Relaxed surfaces of Ca2Pd2Sb (Fdd2)

Miller indices refer to the conventional cell with roughly a = 9.9 Å, b = 16.0 Å, c = 5.7 Å. A slab's termination, or an adsorbate's site, needn't be the most stable one. Unless it was free, the lattice is the bulk crystal's, which may come from another functional.

A (011) slab (16 Ca, 16 Pd and 8 Sb atoms), relaxed in r2SCAN with the first 20 atoms held:
40
Lattice="8.8201 0 0 0 9.9403 0 0 0 24.2401" pbc="T T F"
Pd 7.621 3.329 10.141
Pd 3.211 9.096 10.141
Ca 4.455 4.152 10.508
Ca 0.045 8.274 10.508
Sb 0.827 4.97 10.745
Sb 5.237 7.455 10.745
Ca 6.006 0.818 11.021
Ca 1.596 1.667 11.021
Pd 7.223 5.814 11.469
Pd 2.813 6.611 11.469
Pd 2.34 4.126 12.771
Pd 6.75 8.299 12.771
Ca 7.994 3.303 13.139
Ca 3.584 9.122 13.139
Sb 8.776 0 13.376
Sb 4.366 2.485 13.376
Ca 5.135 5.788 13.652
Ca 0.725 6.637 13.652
Pd 6.353 0.844 14.099
Pd 1.943 1.641 14.099
Pd 4.006 4.244 7.757
Pd 8.416 8.181 7.757
Ca 1.316 3.141 7.883
Ca 5.726 9.284 7.883
Sb 6.154 2.521 8.115
Sb 1.744 9.904 8.115
Ca 6.853 5.739 8.365
Ca 2.443 6.687 8.365
Pd 8.177 0.89 8.818
Pd 3.767 1.595 8.818
Pd 5.835 3.244 15.443
Pd 1.425 9.182 15.443
Ca 2.642 4.322 15.765
Ca 7.052 8.104 15.765
Sb 7.851 4.873 16.05
Sb 3.441 7.553 16.05
Ca 4.029 0.819 16.186
Ca 8.439 1.666 16.186
Pd 5.339 5.797 16.449
Pd 0.929 6.628 16.449

A (010) slab (16 Ca, 16 Pd and 8 Sb atoms), relaxed in r2SCAN:
40
Lattice="5.5421 0 0 0 9.9403 0 0 0 31.7669" pbc="T T F"
Sb 1.831 2.694 7.591
Ca 4.543 4.271 8.318
Ca 1.633 9.335 8.473
Pd 2.95 1.717 9.742
Pd 1.611 4.245 9.709
Pd 0.21 6.829 9.692
Pd 4.391 9.109 9.79
Ca 0.101 1.733 10.889
Ca 2.888 6.715 10.892
Sb 0.022 5.013 11.686
Sb 2.778 0.04 11.766
Ca 2.854 3.349 12.466
Ca 0.104 8.294 12.478
Pd 4.303 0.85 13.802
Pd 0.154 3.356 13.792
Pd 1.536 5.818 13.758
Pd 2.964 8.311 13.831
Ca 4.302 5.785 15.049
Ca 1.529 0.834 15.059
Sb 4.322 2.501 15.887
Sb 1.551 7.439 15.88
Ca 1.531 4.155 16.718
Ca 4.3 9.106 16.708
Pd 0.193 1.63 17.936
Pd 4.307 4.123 18.009
Pd 2.925 6.585 17.975
Pd 1.532 9.09 17.964
Ca 2.875 1.647 19.289
Ca 0.083 6.592 19.301
Sb 0.007 9.9 20.001
Sb 2.793 4.927 20.081
Ca 0.117 3.225 20.875
Ca 2.872 8.207 20.878
Pd 1.62 0.831 21.977
Pd 0.179 8.223 22.024
Pd 2.981 3.112 22.075
Pd 4.382 5.696 22.058
Ca 4.404 0.605 23.294
Ca 1.772 5.67 23.449
Sb 4.602 7.246 24.176

A (151) slab (16 Ca, 16 Pd and 8 Sb atoms), relaxed in r2SCAN with the first 20 atoms held:
40
Lattice="5.6904 0 0 1.0565 14.716 0 0 0 24.8599" pbc="T T F"
Ca 1.085 11.479 10.264
Pd 4.158 1.714 10.401
Pd 5.383 8.73 10.589
Pd 2.538 8.753 10.622
Ca 3.864 13.743 10.684
Ca 1.231 6.045 10.919
Sb 4.127 4.272 11.153
Ca 1.311 2.47 11.406
Pd 6.711 14.417 11.746
Sb 3.98 10.635 11.841
Ca 4.077 7.498 13.019
Pd 2.516 12.45 13.156
Pd 2.684 4.75 13.344
Pd 5.529 4.773 13.376
Ca 1.165 9.762 13.438
Ca 4.223 2.065 13.673
Sb 1.428 0.292 13.907
Ca 5.36 13.205 14.161
Pd 4.012 10.437 14.5
Sb 1.281 6.654 14.596
Ca 2.792 0.75 7.736
Ca 5.514 3.245 8.143
Pd 1.3 5.7 8.073
Pd 2.546 12.78 8.149
Ca 3.932 10.162 8.232
Pd 5.218 12.826 8.182
Sb 1.097 8.324 8.323
Ca 4.025 6.562 8.767
Pd 2.663 3.554 8.893
Sb 0.018 0.054 9.069
Pd 5.476 8.456 15.847
Pd 2.849 0.731 16.016
Pd 5.617 0.717 15.977
Ca 1.377 3.362 15.973
Ca 4.179 5.639 16.18
Ca 2.55 12.785 16.366
Ca 2.616 9.038 16.81
Sb 5.398 10.997 16.758
Sb 4.232 2.662 17.19
Pd 1.406 6.392 17.155

A (131) slab (12 Ca, 12 Pd and 6 Sb atoms), relaxed in r2SCAN with the first 13 atoms held:
30
Lattice="5.6904 0 0 -1.6423 11.0831 0 0 0 25.8355" pbc="T T F"
Ca 1.019 9.329 11.011
Ca 2.514 5.814 11.167
Ca -0.264 3.516 11.323
Pd -0.329 6.731 12.028
Pd 4.034 0.935 12.321
Pd 1.188 0.965 12.347
Sb 2.631 3.091 13.06
Ca 3.93 9.499 13.308
Pd 1.167 5.176 13.883
Sb 1.135 7.84 13.975
Ca 4.01 6.157 14.668
Ca -0.184 2.643 14.824
Ca 2.727 0.345 14.981
Ca -0.561 9.468 7.737
Ca 2.422 6.822 7.907
Pd 2.234 9.774 8.402
Pd 1.165 4.272 8.964
Pd 3.827 4.322 8.98
Sb -0.332 6.434 9.341
Ca 2.643 1.629 9.571
Pd 3.868 8.406 10.291
Sb 3.82 11.067 10.296
Pd 2.667 3.662 15.681
Pd -0.359 8.795 15.868
Pd 2.567 8.876 15.89
Sb 4.029 10.971 16.7
Ca 1.189 6.249 16.886
Pd 4.325 2.029 17.33
Sb 4.04 4.635 17.769
Ca 1.494 2.467 18.076

A (130) slab (20 Ca, 20 Pd and 10 Sb atoms), relaxed in r2SCAN:
50
Lattice="5.5421 0 0 0 17.1008 0 0 0 26.8328" pbc="T T F"
Ca 1.638 5.277 7.92
Pd 0.268 2.512 8.034
Pd 4.173 12.314 8.437
Sb 0.346 16.959 8.369
Sb 1.572 8.52 8.548
Ca 3.097 15.045 8.536
Ca 3.015 1.788 8.772
Pd 4.391 4.53 8.973
Ca 1.46 11.703 9.404
Pd 0.29 14.61 9.705
Ca 4.291 9.471 9.844
Pd 2.854 6.769 10.13
Pd 1.644 16.823 10.74
Ca 0.198 2.456 10.916
Sb 4.271 12.884 10.971
Sb 2.77 4.322 11.079
Ca 0.064 6.16 11.164
Pd 1.456 8.948 11.178
Ca 4.372 16.155 11.897
Pd 3.046 1.847 12.051
Pd 0.105 11.115 12.345
Ca 1.543 13.92 12.484
Pd 4.363 4.032 13.209
Sb 1.586 0.117 13.416
Ca 2.845 6.819 13.367
Sb 0.053 8.667 13.416
Ca 2.845 10.516 13.466
Pd 4.363 13.302 13.624
Ca 1.543 3.415 14.349
Pd 0.105 6.219 14.488
Pd 3.046 15.487 14.782
Ca 4.372 1.179 14.935
Pd 1.456 8.387 15.655
Ca 0.064 11.174 15.669
Sb 2.77 13.013 15.754
Sb 4.271 4.45 15.862
Ca 0.198 14.878 15.917
Pd 1.644 0.511 16.092
Pd 2.854 10.565 16.703
Ca 4.291 7.863 16.989
Pd 0.29 2.724 17.128
Ca 1.46 5.632 17.429
Pd 4.391 12.804 17.86
Ca 3.015 15.546 18.061
Ca 3.097 2.289 18.297
Sb 1.572 8.814 18.284
Pd 4.173 5.02 18.396
Sb 0.346 0.375 18.464
Pd 0.268 14.822 18.799
Ca 1.638 12.057 18.913

A (120) slab (32 Ca, 32 Pd and 16 Sb atoms), relaxed in r2SCAN:
80
Lattice="5.5421 0 0 0 25.9942 0 0 0 27.8282" pbc="T T F"
Sb 1.644 9.921 7.626
Pd 4.211 13.702 8.19
Pd 1.397 0.498 8.255
Ca 0.33 3.272 8.75
Ca 3.066 16.332 8.732
Pd 2.85 7.841 8.784
Sb 3.111 5.223 8.943
Sb 0.313 18.25 8.923
Pd 0.12 20.919 9.045
Ca 4.334 10.605 9.066
Ca 1.498 12.883 9.057
Ca 1.521 23.548 9.21
Ca 4.233 25.85 9.15
Ca 0.164 7.14 9.402
Ca 2.957 20.055 9.639
Pd 0.264 15.686 9.817
Pd 3.073 2.7 9.879
Pd 1.525 9.899 10.243
Pd 4.309 22.951 10.15
Sb 1.494 0.821 10.827
Sb 4.266 13.762 10.787
Pd 4.425 4.713 11.234
Pd 1.632 17.671 11.208
Ca 2.91 7.397 11.748
Pd 0.14 11.786 11.818
Pd 2.884 24.802 11.785
Ca 0.184 20.354 11.856
Ca 1.598 3.876 12.25
Ca 4.36 16.821 12.224
Sb 0.027 9.168 12.289
Sb 2.816 22.197 12.277
Ca 4.307 1.542 12.481
Ca 1.538 14.514 12.466
Ca 2.884 10.974 12.77
Pd 3.015 19.558 12.845
Ca 0.088 23.986 12.754
Pd 0.242 6.571 12.873
Pd 1.587 0.687 13.486
Pd 4.373 13.672 13.469
Sb 4.344 4.609 13.93
Sb 1.573 17.584 13.898
Pd 4.358 21.506 14.343
Pd 1.602 8.521 14.36
Pd 0.244 2.635 14.984
Pd 3.013 15.622 14.955
Ca 0.112 11.219 15.058
Ca 2.859 24.202 15.074
Ca 1.536 20.651 15.348
Ca 4.309 7.679 15.362
Sb 2.798 13.025 15.539
Ca 1.589 5.372 15.605
Ca 4.369 18.317 15.578
Sb 0.045 25.99 15.551
Ca 2.955 1.839 15.973
Pd 2.911 10.407 16.01
Pd 0.113 23.385 16.043
Ca 0.139 14.796 16.081
Pd 4.403 4.522 16.62
Pd 1.653 17.48 16.594
Sb 1.495 8.431 17.041
Sb 4.265 21.372 17.002
Pd 4.296 12.294 17.586
Pd 1.538 25.236 17.678
Pd 0.302 19.493 17.95
Pd 3.035 6.507 18.012
Ca 0.186 2.138 18.189
Ca 2.935 15.053 18.426
Ca 4.292 24.639 18.618
Ca 1.462 22.337 18.678
Pd 2.891 1.274 18.783
Ca 4.269 9.31 18.771
Ca 1.563 11.588 18.763
Sb 3.084 3.943 18.905
Sb 0.34 16.97 18.886
Pd 0.079 14.352 19.045
Ca 0.294 5.861 19.096
Ca 3.101 18.921 19.078
Pd 1.44 8.491 19.639
Pd 4.168 21.695 19.573
Sb 4.415 12.272 20.202
